Relaxed point defects in HfO2 (P21/c)

Each is one defect in a periodic cell, named by the atoms that it adds and removes. Nearby atoms may have rearranged, and its site needn't be the most stable one. Unless it was free, the lattice is the bulk crystal's, which may come from another functional.

Te in place of one Hf atom (Hf23O48Te, charge +2), loosely relaxed in r2SCAN:
72
Lattice="5.9795 -5.1809 -5.2321 5.9795 5.1809 -5.2321 3.3849 0 10.4436" pbc="T T T"
O 8.506 0.885 -7.047
Hf 10.147 -0.256 -6.727
Hf 7.26 -2.803 -6.347
Hf 7.334 2.363 -6.334
O 8.992 -1.758 -5.985
O 10.836 1.272 -5.401
O 11.315 -1.27 -5.132
O 6.211 -1.234 -5.124
O 6.265 4.063 -5.016
O 7.962 -3.56 -4.39
O 8.052 1.721 -4.431
Hf 9.772 2.774 -4.175
Hf 9.787 -2.386 -4.118
Hf 6.874 0.219 -3.701
Hf 11.998 0.21 -3.735
O 8.573 -0.905 -3.425
O 5.389 -3.915 -2.825
O 10.42 1.317 -2.772
O 5.31 1.38 -2.712
O 5.76 -1.348 -2.505
O 10.915 -1.349 -2.529
O 5.887 3.93 -2.524
O 7.6 -4.335 -1.877
O 2.489 0.886 -1.802
O 7.621 0.858 -1.817
O 12.722 0.877 -1.848
Hf 14.429 -0.184 -1.563
Hf 4.204 -0.196 -1.525
Hf 9.347 -0.216 -1.549
Hf 6.439 -2.749 -1.075
Hf 6.479 2.355 -1.063
O 3.041 -1.705 -0.795
O 8.168 -1.731 -0.826
O 8.169 3.471 -0.811
O 4.866 1.251 -0.099
O 9.988 1.257 -0.141
O 5.367 -1.267 0.111
O 10.483 -1.257 0.092
O 7.195 -3.48 0.754
O 7.192 1.714 0.794
O 12.307 1.708 0.776
Hf 8.9 -2.364 1.07
Hf 8.911 2.805 1.089
Hf 6.009 0.215 1.522
Hf 11.124 0.209 1.495
Te 0.92 0.189 1.619
O 7.713 -0.881 1.802
O 12.845 -0.9 1.843
O 2.553 -0.834 1.797
O 7.727 4.31 1.792
O 9.537 -3.836 2.48
O 4.422 1.324 2.509
O 9.575 1.324 2.477
O 4.853 -1.337 2.713
O 10.041 -1.329 2.708
O 10.027 3.85 2.756
O 6.749 0.875 3.405
Hf 3.407 -0.22 3.747
Hf 8.469 -0.197 3.679
Hf 5.566 -2.817 4.123
Hf 5.589 2.381 4.131
O 7.284 -1.713 4.402
O 7.347 3.458 4.425
O 9.111 -3.91 5.089
O 4.009 1.256 5.105
O 9.132 1.306 5.094
O 4.502 -1.257 5.352
O 6.314 1.727 6.024
Hf 8.009 -2.337 6.263
Hf 8.009 2.788 6.304
Hf 5.138 0.22 6.76
O 6.853 -0.853 7.027

Te in place of one Hf atom (Hf23O48Te), loosely relaxed in r2SCAN:
72
Lattice="5.9795 -5.1809 -5.2321 5.9795 5.1809 -5.2321 3.3849 0 10.4436" pbc="T T T"
O 8.448 0.846 -7.023
Hf 10.175 -0.22 -6.756
Hf 7.269 -2.795 -6.339
Hf 7.279 2.386 -6.327
O 9.005 -1.722 -6.013
O 10.826 1.257 -5.315
O 6.158 3.833 -5.227
O 6.221 -1.253 -5.111
O 11.335 -1.248 -5.101
O 8.042 -3.434 -4.409
O 8.025 1.754 -4.407
Hf 9.772 2.766 -4.161
Hf 9.791 -2.343 -4.137
Hf 6.858 0.218 -3.708
Hf 11.989 0.218 -3.7
O 8.593 -0.856 -3.427
O 5.293 1.321 -2.738
O 10.406 1.334 -2.73
O 5.23 -3.767 -2.634
O 5.803 -1.304 -2.498
O 10.895 -1.327 -2.502
O 5.736 3.79 -2.452
O 7.637 -4.293 -1.821
O 2.488 0.873 -1.796
O 7.613 0.876 -1.81
O 12.724 0.877 -1.831
Hf 4.207 -0.208 -1.535
Hf 9.322 -0.211 -1.531
Hf 14.456 -0.213 -1.54
Hf 6.393 -2.762 -1.068
Hf 6.435 2.36 -1.084
O 3.038 -1.722 -0.799
O 8.145 -1.721 -0.82
O 8.159 3.479 -0.823
O 4.863 1.257 -0.113
O 9.979 1.263 -0.125
O 5.353 -1.26 0.113
O 10.45 -1.253 0.112
O 7.177 -3.468 0.779
O 7.178 1.726 0.807
O 12.288 1.724 0.798
Hf 8.888 -2.369 1.073
Hf 8.899 2.81 1.077
Hf 6.005 0.225 1.526
Hf 11.116 0.221 1.521
Te 1.038 0.24 1.619
O 7.708 -0.874 1.799
O 12.83 -0.864 1.8
O 2.689 -0.824 1.824
O 7.722 4.309 1.801
O 9.56 -3.845 2.45
O 4.43 1.34 2.497
O 9.533 1.341 2.483
O 4.93 -1.34 2.731
O 10.018 -1.331 2.718
O 10.05 3.852 2.681
O 6.739 0.881 3.408
Hf 3.432 -0.228 3.748
Hf 8.453 -0.213 3.698
Hf 5.585 -2.818 4.14
Hf 5.574 2.391 4.139
O 7.261 -1.684 4.427
O 7.234 3.5 4.419
O 9.041 -3.83 4.992
O 9.108 1.233 5.1
O 4.003 1.258 5.105
O 4.5 -1.251 5.333
O 6.317 1.726 6.021
Hf 8.04 -2.38 6.299
Hf 8.035 2.819 6.293
Hf 5.153 0.22 6.749
O 6.863 -0.869 7.033

Te in place of one Hf atom (Hf23O48Te, charge -1, atomic moments summing to 0.7 μB), loosely relaxed in r2SCAN:
72
Lattice="5.9795 -5.1809 -5.2321 5.9795 5.1809 -5.2321 3.3849 0 10.4436" pbc="T T T"
O 8.435 0.835 -7.024
Hf 10.229 -0.197 -6.799
Hf 7.306 -2.756 -6.342
Hf 7.289 2.36 -6.325
O 9.027 -1.689 -6.032
O 10.849 1.243 -5.298
O 6.097 3.782 -5.223
O 6.222 -1.249 -5.118
O 11.362 -1.237 -5.1
O 8.02 -3.243 -4.363
O 8.03 1.759 -4.412
Hf 9.807 2.757 -4.165
Hf 9.807 -2.31 -4.141
Hf 6.867 0.215 -3.712
Hf 11.988 0.232 -3.698
O 8.632 -0.795 -3.431
O 5.287 1.272 -2.745
O 10.418 1.346 -2.716
O 5.121 -3.721 -2.592
O 5.837 -1.306 -2.508
O 10.903 -1.313 -2.495
O 5.659 3.712 -2.445
O 7.688 -4.261 -1.758
O 2.518 0.902 -1.8
O 7.611 0.889 -1.809
O 12.726 0.89 -1.822
Hf 4.225 -0.227 -1.532
Hf 9.317 -0.199 -1.524
Hf 14.431 -0.22 -1.546
Hf 6.437 -2.835 -1.123
Hf 6.42 2.365 -1.089
O 3.027 -1.719 -0.789
O 8.15 -1.695 -0.811
O 8.148 3.467 -0.803
O 4.85 1.263 -0.112
O 9.971 1.274 -0.12
O 5.353 -1.253 0.106
O 10.454 -1.243 0.116
O 7.172 -3.444 0.808
O 7.168 1.724 0.821
O 12.282 1.732 0.801
Hf 8.885 -2.363 1.071
Hf 8.888 2.807 1.08
Te 1.171 0.167 1.244
Hf 5.991 0.216 1.532
Hf 11.115 0.23 1.519
O 7.712 -0.865 1.806
O 12.808 -0.863 1.779
O 7.723 4.319 1.805
O 2.742 -0.884 1.864
O 9.567 -3.842 2.459
O 9.526 1.344 2.486
O 4.434 1.355 2.491
O 4.964 -1.328 2.743
O 10.018 -1.325 2.717
O 10.044 3.853 2.703
O 6.739 0.883 3.417
Hf 8.447 -0.217 3.705
Hf 3.367 -0.2 3.755
Hf 5.581 -2.794 4.149
Hf 5.56 2.384 4.137
O 7.265 -1.685 4.439
O 7.212 3.5 4.417
O 9.051 -3.842 4.994
O 9.108 1.223 5.102
O 4.008 1.27 5.121
O 4.484 -1.245 5.35
O 6.31 1.708 6.021
Hf 8.058 -2.395 6.333
Hf 8.009 2.799 6.324
Hf 5.146 0.215 6.763
O 6.856 -0.888 7.051

Te in place of one Hf atom (Hf23O48Te, charge +1, atomic moments summing to 0.9 μB), loosely relaxed in r2SCAN:
72
Lattice="5.9795 -5.1809 -5.2321 5.9795 5.1809 -5.2321 3.3849 0 10.4436" pbc="T T T"
O 8.485 0.871 -7.036
Hf 10.169 -0.233 -6.743
Hf 7.27 -2.797 -6.343
Hf 7.308 2.379 -6.33
O 9.008 -1.738 -6.006
O 10.835 1.267 -5.358
O 11.33 -1.258 -5.121
O 6.22 -1.237 -5.12
O 6.215 3.931 -5.136
O 8.008 -3.476 -4.399
O 8.04 1.742 -4.419
Hf 9.777 2.77 -4.169
Hf 9.791 -2.363 -4.131
Hf 6.871 0.222 -3.706
Hf 11.999 0.214 -3.721
O 8.591 -0.872 -3.431
O 10.418 1.326 -2.753
O 5.32 -3.834 -2.721
O 5.305 1.357 -2.725
O 5.787 -1.319 -2.503
O 10.911 -1.336 -2.518
O 5.831 3.862 -2.495
O 7.623 -4.321 -1.843
O 2.493 0.882 -1.801
O 7.62 0.867 -1.813
O 12.727 0.878 -1.843
Hf 14.447 -0.196 -1.556
Hf 4.209 -0.2 -1.531
Hf 9.34 -0.212 -1.542
Hf 6.42 -2.753 -1.075
Hf 6.464 2.361 -1.075
O 3.043 -1.711 -0.798
O 8.164 -1.729 -0.829
O 8.172 3.473 -0.819
O 4.871 1.255 -0.108
O 9.989 1.261 -0.134
O 5.364 -1.262 0.11
O 10.473 -1.253 0.1
O 7.189 -3.469 0.764
O 7.189 1.722 0.799
O 12.304 1.718 0.785
Hf 8.9 -2.366 1.069
Hf 8.909 2.809 1.08
Hf 6.012 0.221 1.522
Hf 11.127 0.219 1.506
Te 0.979 0.21 1.63
O 7.717 -0.875 1.796
O 12.847 -0.879 1.819
O 2.629 -0.835 1.817
O 7.73 4.312 1.791
O 9.555 -3.84 2.46
O 4.43 1.332 2.501
O 9.561 1.334 2.478
O 4.899 -1.338 2.719
O 10.035 -1.328 2.711
O 10.042 3.85 2.713
O 6.748 0.879 3.403
Hf 3.429 -0.225 3.75
Hf 8.466 -0.203 3.685
Hf 5.583 -2.817 4.131
Hf 5.586 2.387 4.131
O 7.276 -1.694 4.412
O 7.3 3.474 4.413
O 9.07 -3.86 5.026
O 4.011 1.259 5.102
O 9.122 1.271 5.093
O 4.508 -1.253 5.341
O 6.321 1.727 6.018
Hf 8.034 -2.357 6.278
Hf 8.028 2.806 6.295
Hf 5.151 0.222 6.752
O 6.863 -0.861 7.029

Te in place of one Hf atom (Hf47O96Te, charge -2), loosely relaxed in r2SCAN:
144
Lattice="-4.2497 10.3618 -5.2184 -4.2497 -10.3618 -5.2184 -6.8444 0 10.4574" pbc="T T T"
O -8.869 -1.521 -7.635
O -6.854 -4.323 -7.035
Hf -10.202 -0.198 -6.78
O -6.805 0.881 -6.789
Hf -8.047 -2.829 -6.311
Hf -8.041 2.326 -6.321
O -6.306 -1.764 -6.049
O -6.31 3.478 -6.019
O -4.654 -8.986 -5.444
O -4.48 -3.914 -5.343
O -9.601 1.228 -5.257
O -4.455 1.259 -5.305
O -4.476 6.371 -5.335
O -9.099 -1.262 -5.071
O -7.291 -3.469 -4.393
O -7.322 6.885 -4.411
O -7.326 1.775 -4.334
Hf -5.539 -7.595 -4.095
Hf -10.669 -2.36 -4.14
Hf -5.575 -2.379 -4.144
Hf -5.586 2.804 -4.131
Hf -5.616 7.967 -4.097
Hf -8.45 -4.978 -3.689
Hf -3.341 -4.96 -3.701
Hf -8.463 0.222 -3.684
Hf -3.361 0.221 -3.695
Hf -8.476 5.382 -3.692
Hf -3.343 5.381 -3.705
O -6.741 -6.061 -3.402
O -11.857 -0.883 -3.395
O -6.739 -0.862 -3.426
O -6.753 4.314 -3.409
O -4.93 6.415 -2.751
O -10.022 -3.852 -2.724
O -4.922 -3.84 -2.735
O -10.018 1.332 -2.689
O -4.937 1.322 -2.725
O -5.134 -8.882 -2.548
O -4.375 -6.468 -2.502
O -9.549 -1.336 -2.478
O -4.445 -1.336 -2.5
O -9.544 3.838 -2.479
O -4.439 3.818 -2.496
O -12.713 0.997 -1.905
O -7.717 -4.327 -1.794
O -2.605 -4.293 -1.799
O -7.73 0.842 -1.766
O -2.626 0.876 -1.822
O -7.723 6.046 -1.793
Hf -5.986 -5.419 -1.531
Hf -11.123 -0.219 -1.518
Hf -6.002 -0.219 -1.523
Hf -6.002 4.955 -1.529
Hf -8.885 -2.816 -1.092
Hf -3.801 -2.807 -1.09
Hf -8.901 2.356 -1.068
Hf -3.774 2.377 -1.073
Hf -8.876 7.568 -1.075
O -7.175 -6.906 -0.801
O -12.277 -1.751 -0.807
O -7.176 -1.74 -0.815
O -2.168 -1.677 -0.801
O -7.184 3.44 -0.808
O -2.105 3.497 -0.794
O -7.19 8.656 -0.779
O -10.449 -3.943 -0.114
O -5.373 -3.934 -0.117
O -10.493 1.256 -0.075
O -5.363 1.255 -0.12
O -10.457 6.447 -0.102
O -5.355 6.428 -0.118
O -9.97 -6.444 0.132
O -4.878 -6.439 0.121
O -9.959 -1.268 0.122
O -4.894 -1.256 0.119
O -9.944 3.945 0.13
O -4.881 3.925 0.118
O -8.132 -8.648 0.772
O -8.158 -3.467 0.814
O -13.265 -3.442 0.829
O -8.169 1.717 0.825
O -3.071 1.74 0.821
O -8.142 6.9 0.819
Te -14.083 0.142 0.952
O -13.329 2.057 0.977
Hf -6.419 -7.574 1.09
Hf -11.488 -2.43 1.084
Hf -6.439 -2.378 1.089
Hf -6.44 2.795 1.083
Hf -11.507 2.868 1.128
Hf -9.308 -4.986 1.543
Hf -4.218 0.219 1.526
Hf -9.312 5.41 1.541
Hf -9.351 0.202 1.556
O -7.598 -6.059 1.816
O -7.61 -0.868 1.803
O -2.534 -0.864 1.791
O -12.509 -0.828 1.807
O -7.601 4.307 1.808
O -12.643 4.44 1.794
O -10.882 -3.877 2.503
O -5.781 -3.852 2.495
O -5.807 1.333 2.488
O -10.889 1.359 2.534
O -10.869 6.541 2.511
O -5.311 -1.349 2.725
O -5.293 3.836 2.728
O -10.385 9.043 2.718
O -10.398 -6.542 2.751
O -10.347 -1.363 2.75
O -10.39 3.862 2.754
O -8.572 -4.308 3.428
O -3.522 0.824 3.425
O -8.581 0.862 3.433
O -8.568 6.024 3.434
Hf -11.987 -5.419 3.727
Hf -6.851 -5.391 3.707
Hf -6.86 -0.218 3.696
Hf -6.853 4.945 3.698
Hf -11.993 4.962 3.724
Hf -12.019 -0.193 3.753
Hf -9.755 -2.804 4.15
Hf -4.627 2.354 4.126
Hf -9.77 7.536 4.13
Hf -9.732 -7.999 4.159
Hf -9.754 2.371 4.163
O -8.01 -6.879 4.427
O -8.03 -1.719 4.427
O -8.024 3.447 4.425
O -6.205 1.255 5.102
O -11.01 8.889 5.225
O -10.852 -6.403 5.342
O -5.722 -1.252 5.333
O -10.853 -1.251 5.36
O -10.822 3.892 5.363
O -9.018 -3.425 6.045
O -8.989 1.703 6.042
Hf -7.286 -2.364 6.313
Hf -7.281 2.792 6.323
Hf -5.059 0.228 6.741
O -8.475 -0.87 7.04
O -8.457 4.296 7.039
O -6.614 1.31 7.706
Hf -7.757 -0.228 8.916

Te in place of one Hf atom (Hf23O48Te, charge +2), loosely relaxed in HSE06:
72
Lattice="5.9795 -5.1809 -5.2321 5.9795 5.1809 -5.2321 3.3849 0 10.4436" pbc="T T T"
O 8.535 0.903 -7.08
Hf 10.129 -0.293 -6.707
Hf 7.36 2.349 -6.358
O 8.953 -1.745 -5.933
O 10.855 1.265 -5.432
O 11.282 -1.289 -5.107
O 6.194 -1.179 -5.13
O 6.225 4.212 -4.944
O 8.081 1.686 -4.468
O 7.896 -3.658 -4.409
Hf 9.785 2.762 -4.175
Hf 9.768 -2.399 -4.109
Hf 6.879 0.23 -3.703
Hf 12 0.21 -3.743
O 8.544 -0.947 -3.391
O 5.443 -3.952 -2.906
O 10.416 1.302 -2.793
O 5.329 1.374 -2.725
O 5.749 -1.362 -2.502
O 10.896 -1.356 -2.525
O 5.898 3.922 -2.46
O 12.71 0.9 -1.891
O 7.633 -4.339 -1.838
O 2.511 0.915 -1.835
O 7.641 0.877 -1.838
Hf 14.425 -0.13 -1.558
Hf 4.198 -0.207 -1.538
Hf 9.351 -0.218 -1.549
Hf 6.449 -2.739 -1.07
Hf 6.489 2.336 -1.049
O 3.025 -1.676 -0.754
O 8.159 -1.709 -0.8
O 8.161 3.483 -0.768
O 10.003 1.256 -0.15
O 4.876 1.242 -0.103
O 5.366 -1.283 0.116
O 10.48 -1.261 0.096
O 7.203 -3.488 0.741
O 12.328 1.677 0.748
O 7.207 1.685 0.78
Hf 8.902 -2.362 1.069
Hf 8.903 2.809 1.107
Hf 6.01 0.212 1.522
Hf 11.134 0.209 1.484
Te 0.963 0.126 1.729
O 7.701 -0.901 1.826
O 7.708 4.295 1.816
O 2.55 -0.911 1.874
O 12.826 -0.948 1.894
O 9.576 -3.857 2.412
O 4.423 1.303 2.498
O 9.602 1.313 2.463
O 4.862 -1.347 2.723
O 10.019 -1.334 2.707
O 10.009 3.85 2.788
O 6.774 0.929 3.363
Hf 8.461 -0.189 3.676
Hf 3.441 -0.243 3.78
Hf 5.575 -2.822 4.128
Hf 10.611 -2.82 4.072
Hf 5.605 2.39 4.127
O 7.212 -1.619 4.439
O 7.34 3.511 4.459
O 8.973 -3.72 4.885
O 4.051 1.26 5.084
O 9.152 1.365 5.076
O 4.486 -1.266 5.375
O 6.355 1.7 5.988
Hf 8.037 -2.351 6.218
Hf 8.007 2.797 6.293
Hf 5.169 0.216 6.752
O 6.84 -0.895 7.061

Te in place of one Hf atom (Hf23O48Te, charge +1, atomic moments summing to 0.9 μB), loosely relaxed in HSE06:
72
Lattice="5.9795 -5.1809 -5.2321 5.9795 5.1809 -5.2321 3.3849 0 10.4436" pbc="T T T"
O 8.491 0.882 -7.045
Hf 10.161 -0.236 -6.745
Hf 7.267 -2.801 -6.342
Hf 7.311 2.383 -6.325
O 8.998 -1.732 -5.992
O 10.842 1.268 -5.364
O 11.319 -1.257 -5.117
O 6.212 -1.238 -5.117
O 6.212 3.937 -5.127
O 8.007 -3.499 -4.403
O 8.048 1.731 -4.429
Hf 9.774 2.77 -4.175
Hf 9.786 -2.365 -4.132
Hf 6.872 0.223 -3.702
Hf 12 0.216 -3.717
O 8.583 -0.884 -3.42
O 10.426 1.326 -2.756
O 5.34 -3.842 -2.73
O 5.314 1.358 -2.729
O 5.778 -1.32 -2.499
O 10.901 -1.336 -2.515
O 5.827 3.872 -2.488
O 7.625 -4.319 -1.86
O 12.734 0.887 -1.854
O 2.498 0.891 -1.812
O 7.627 0.876 -1.823
Hf 14.45 -0.193 -1.553
Hf 4.206 -0.199 -1.536
Hf 9.337 -0.213 -1.546
Hf 6.42 -2.751 -1.072
Hf 6.463 2.36 -1.076
O 3.041 -1.702 -0.788
O 8.158 -1.722 -0.819
O 8.167 3.483 -0.807
O 4.878 1.257 -0.111
O 9.998 1.261 -0.137
O 5.357 -1.264 0.112
O 10.466 -1.252 0.103
O 7.195 -3.479 0.751
O 7.195 1.716 0.787
O 12.31 1.707 0.774
Hf 8.899 -2.364 1.066
Hf 8.909 2.812 1.081
Hf 6.014 0.224 1.522
Hf 11.13 0.218 1.512
Te 0.976 0.204 1.634
O 7.71 -0.883 1.806
O 12.841 -0.889 1.831
O 2.613 -0.844 1.828
O 7.723 4.305 1.803
O 9.563 -3.841 2.452
O 4.438 1.33 2.497
O 9.57 1.334 2.475
O 4.889 -1.338 2.721
O 10.025 -1.328 2.714
O 10.034 3.853 2.717
O 6.755 0.889 3.39
Hf 3.431 -0.227 3.749
Hf 8.466 -0.203 3.684
Hf 5.587 -2.819 4.134
Hf 5.59 2.386 4.135
O 7.268 -1.683 4.422
O 7.295 3.484 4.424
O 9.075 -3.853 5.019
O 4.021 1.258 5.098
O 9.132 1.274 5.089
O 4.5 -1.253 5.344
O 6.33 1.72 6.007
Hf 8.033 -2.358 6.272
Hf 8.031 2.81 6.293
Hf 5.158 0.224 6.755
O 6.859 -0.871 7.039

Te in place of one Hf atom (Hf23O48Te), loosely relaxed in HSE06:
72
Lattice="5.9795 -5.1809 -5.2321 5.9795 5.1809 -5.2321 3.3849 0 10.4436" pbc="T T T"
O 8.453 0.856 -7.034
Hf 10.174 -0.22 -6.762
Hf 7.269 -2.794 -6.338
Hf 7.281 2.387 -6.321
O 8.999 -1.714 -6.001
O 10.833 1.259 -5.316
O 6.15 3.829 -5.231
O 6.213 -1.256 -5.106
O 11.326 -1.248 -5.097
O 8.046 -3.453 -4.414
O 8.03 1.746 -4.415
Hf 9.768 2.765 -4.166
Hf 9.789 -2.34 -4.14
Hf 6.859 0.219 -3.706
Hf 11.992 0.218 -3.697
O 8.585 -0.867 -3.415
O 5.301 1.321 -2.741
O 10.415 1.333 -2.734
O 5.245 -3.768 -2.637
O 5.796 -1.299 -2.493
O 10.886 -1.326 -2.499
O 5.73 3.793 -2.448
O 7.644 -4.288 -1.839
O 2.492 0.883 -1.805
O 7.618 0.885 -1.819
O 12.731 0.887 -1.843
Hf 4.204 -0.208 -1.539
Hf 9.318 -0.211 -1.533
Hf 14.455 -0.215 -1.542
Hf 6.388 -2.762 -1.068
Hf 6.436 2.363 -1.087
O 3.033 -1.711 -0.787
O 8.138 -1.715 -0.811
O 8.155 3.489 -0.814
O 4.872 1.258 -0.116
O 9.986 1.263 -0.127
O 5.344 -1.261 0.116
O 10.441 -1.253 0.115
O 7.183 -3.478 0.763
O 7.184 1.719 0.794
O 12.295 1.713 0.787
Hf 8.887 -2.369 1.07
Hf 8.897 2.814 1.075
Hf 6.007 0.227 1.528
Hf 11.119 0.22 1.525
Te 1.039 0.245 1.628
O 7.701 -0.884 1.81
O 12.823 -0.874 1.811
O 2.677 -0.826 1.835
O 7.715 4.3 1.811
O 9.568 -3.845 2.445
O 4.438 1.339 2.494
O 9.541 1.341 2.479
O 4.92 -1.339 2.733
O 10.008 -1.331 2.721
O 10.042 3.852 2.683
O 6.746 0.89 3.397
Hf 8.452 -0.215 3.698
Hf 3.437 -0.231 3.752
Hf 5.587 -2.821 4.143
Hf 5.577 2.39 4.143
O 7.254 -1.677 4.438
O 7.226 3.511 4.429
O 9.05 -3.828 4.984
O 9.117 1.231 5.096
O 4.012 1.258 5.102
O 4.494 -1.253 5.337
O 6.324 1.717 6.01
Hf 8.04 -2.384 6.3
Hf 8.037 2.824 6.29
Hf 5.157 0.221 6.753
O 6.858 -0.879 7.044

Te in place of one Hf atom (Hf23O48Te, charge -1, atomic moments summing to 0.7 μB), loosely relaxed in HSE06:
72
Lattice="5.9795 -5.1809 -5.2321 5.9795 5.1809 -5.2321 3.3849 0 10.4436" pbc="T T T"
O 8.438 0.845 -7.035
Hf 10.224 -0.198 -6.802
Hf 7.307 -2.757 -6.344
Hf 7.288 2.36 -6.323
O 9.02 -1.683 -6.019
O 10.858 1.244 -5.301
O 6.093 3.782 -5.221
O 6.214 -1.255 -5.113
O 11.356 -1.235 -5.096
O 8.028 -3.265 -4.373
O 8.036 1.753 -4.421
Hf 9.809 2.758 -4.169
Hf 9.809 -2.305 -4.143
Hf 6.867 0.216 -3.71
Hf 11.99 0.235 -3.694
O 8.624 -0.806 -3.42
O 5.295 1.271 -2.749
O 10.425 1.346 -2.72
O 5.13 -3.724 -2.592
O 5.83 -1.306 -2.506
O 10.894 -1.312 -2.491
O 5.646 3.709 -2.441
O 7.696 -4.252 -1.769
O 2.522 0.907 -1.806
O 7.617 0.898 -1.82
O 12.732 0.899 -1.83
Hf 4.225 -0.228 -1.536
Hf 9.316 -0.198 -1.526
Hf 14.43 -0.22 -1.547
Hf 6.439 -2.836 -1.123
Hf 6.42 2.364 -1.089
O 3.021 -1.712 -0.778
O 8.146 -1.687 -0.802
O 8.142 3.474 -0.796
O 4.858 1.264 -0.115
O 9.979 1.276 -0.123
O 5.344 -1.252 0.109
O 10.445 -1.244 0.119
O 7.177 -3.452 0.798
O 7.174 1.717 0.809
O 12.287 1.722 0.79
Hf 8.882 -2.361 1.068
Hf 8.886 2.81 1.076
Te 1.173 0.167 1.243
Hf 5.993 0.217 1.535
Hf 11.115 0.23 1.522
O 7.707 -0.873 1.817
O 12.801 -0.87 1.789
O 7.718 4.312 1.815
O 2.731 -0.881 1.865
O 9.573 -3.841 2.454
O 9.532 1.344 2.481
O 4.443 1.356 2.489
O 4.952 -1.325 2.746
O 10.008 -1.325 2.721
O 10.035 3.854 2.705
O 6.745 0.891 3.407
Hf 8.445 -0.218 3.704
Hf 3.363 -0.199 3.754
Hf 5.566 2.385 4.142
Hf 5.583 -2.793 4.15
O 7.261 -1.678 4.449
O 7.207 3.51 4.427
O 9.066 -3.844 4.995
O 9.118 1.222 5.099
O 4.018 1.271 5.118
O 4.476 -1.244 5.353
O 6.316 1.698 6.011
Hf 8.055 -2.4 6.333
Hf 8.006 2.8 6.321
Hf 5.148 0.217 6.768
O 6.851 -0.899 7.062

Te in place of one Hf atom (Hf23O48Te, charge -2), loosely relaxed in HSE06:
72
Lattice="5.9795 -5.1809 -5.2321 5.9795 5.1809 -5.2321 3.3849 0 10.4436" pbc="T T T"
O 8.424 0.804 -7.012
Hf 10.25 -0.207 -6.801
Hf 7.34 -2.812 -6.295
Hf 7.297 2.342 -6.325
O 9.028 -1.688 -6.009
O 10.859 1.231 -5.272
O 6.053 3.719 -5.233
O 6.211 -1.262 -5.109
O 11.369 -1.241 -5.082
O 8.026 1.78 -4.397
O 7.983 -3.147 -4.269
Hf 9.821 2.762 -4.158
Hf 4.683 -2.432 -4.095
Hf 9.8 -2.303 -4.132
Hf 6.875 0.199 -3.716
Hf 11.987 0.233 -3.682
O 8.662 -0.753 -3.426
O 5.314 1.239 -2.759
O 10.417 1.345 -2.7
O 5.089 -3.715 -2.549
O 5.844 -1.321 -2.509
O 10.896 -1.316 -2.484
O 5.599 3.657 -2.413
O 2.628 0.986 -1.912
O 7.601 0.86 -1.792
O 12.715 0.869 -1.807
O 7.663 -4.307 -1.584
Hf 4.233 -0.241 -1.551
Hf 9.314 -0.206 -1.512
Hf 14.429 -0.23 -1.543
Hf 6.44 -2.859 -1.11
Hf 6.414 2.351 -1.084
O 3.052 -1.756 -0.81
O 8.166 -1.716 -0.802
O 8.16 3.414 -0.823
O 4.847 1.254 -0.105
O 9.97 1.26 -0.11
O 5.36 -1.258 0.104
O 10.452 -1.255 0.131
O 7.161 1.724 0.83
O 12.261 1.724 0.817
O 7.146 -3.405 0.879
Te 1.261 0.138 0.936
Hf 8.888 -2.382 1.086
Hf 8.887 2.794 1.073
Hf 5.986 0.199 1.546
Hf 11.114 0.211 1.533
O 7.734 -0.854 1.804
O 12.798 -0.879 1.786
O 2.819 -0.814 1.801
O 7.734 4.322 1.801
O 9.588 -3.881 2.48
O 9.532 1.332 2.486
O 4.443 1.358 2.505
O 10.011 -1.37 2.74
O 4.987 -1.347 2.741
O 10.052 3.84 2.707
O 6.749 0.871 3.409
Hf 3.313 -0.192 3.739
Hf 8.453 -0.246 3.714
Hf 5.564 2.367 4.137
Hf 5.579 -2.796 4.159
O 7.194 3.499 4.415
O 7.252 -1.688 4.451
O 8.965 -3.826 5.007
O 9.129 1.194 5.096
O 4.02 1.262 5.136
O 4.465 -1.254 5.346
O 6.332 1.675 5.976
Hf 8.002 2.782 6.339
Hf 5.159 0.207 6.756
O 6.854 -0.916 7.055

V in place of one Hf atom (Hf23O48V, charge +1), loosely relaxed in HSE06:
72
Lattice="5.9795 -5.1809 -5.2321 5.9795 5.1809 -5.2321 3.3849 0 10.4436" pbc="T T T"
O 8.516 0.918 -7.08
Hf 10.195 -0.271 -6.76
Hf 7.343 2.361 -6.33
O 8.982 -1.729 -5.948
O 10.842 1.288 -5.405
O 6.212 -1.221 -5.127
O 11.316 -1.249 -5.07
O 6.241 4.149 -4.915
O 7.975 -3.633 -4.391
O 8.075 1.703 -4.439
Hf 9.783 2.774 -4.19
Hf 9.831 -2.346 -4.12
Hf 4.685 2.849 -4.086
Hf 6.881 0.213 -3.713
Hf 12.022 0.223 -3.706
O 8.562 -0.948 -3.392
O 5.449 -3.962 -2.855
O 5.325 1.271 -2.752
O 10.44 1.316 -2.774
O 5.762 -1.386 -2.516
O 10.913 -1.341 -2.492
O 5.692 3.745 -2.4
O 7.598 -4.34 -1.915
O 12.757 0.924 -1.861
O 2.514 0.907 -1.817
O 7.641 0.872 -1.842
Hf 4.214 -0.22 -1.549
Hf 9.338 -0.229 -1.54
Hf 14.464 -0.169 -1.507
Hf 6.438 -2.816 -1.134
Hf 6.453 2.34 -1.092
O 3.029 -1.685 -0.76
O 8.147 -1.726 -0.816
O 8.141 3.486 -0.792
O 4.866 1.26 -0.121
O 9.998 1.262 -0.149
O 5.359 -1.262 0.106
O 10.454 -1.256 0.109
O 7.218 -3.524 0.71
O 12.327 1.68 0.746
O 7.192 1.698 0.791
Hf 8.885 -2.368 1.054
Hf 8.888 2.818 1.095
Hf 6 0.222 1.51
Hf 11.123 0.228 1.502
V 1.061 0.29 1.53
O 7.682 -0.911 1.827
O 2.426 -0.821 1.799
O 7.721 4.291 1.848
O 12.778 -0.924 1.861
O 9.578 -3.838 2.435
O 4.418 1.321 2.475
O 9.567 1.33 2.466
O 4.798 -1.335 2.701
O 10.008 -1.319 2.712
O 10.023 3.858 2.793
O 6.754 0.903 3.38
Hf 3.351 -0.208 3.727
Hf 8.453 -0.194 3.69
Hf 10.65 -2.78 4.048
Hf 5.57 -2.806 4.136
Hf 5.619 2.385 4.164
O 7.249 -1.661 4.439
O 7.34 3.509 4.479
O 9.111 -3.798 4.996
O 4.033 1.258 5.076
O 9.153 1.325 5.085
O 4.474 -1.259 5.363
O 6.351 1.71 6.014
Hf 8.058 -2.399 6.265
Hf 5.174 0.22 6.747
O 6.838 -0.917 7.057
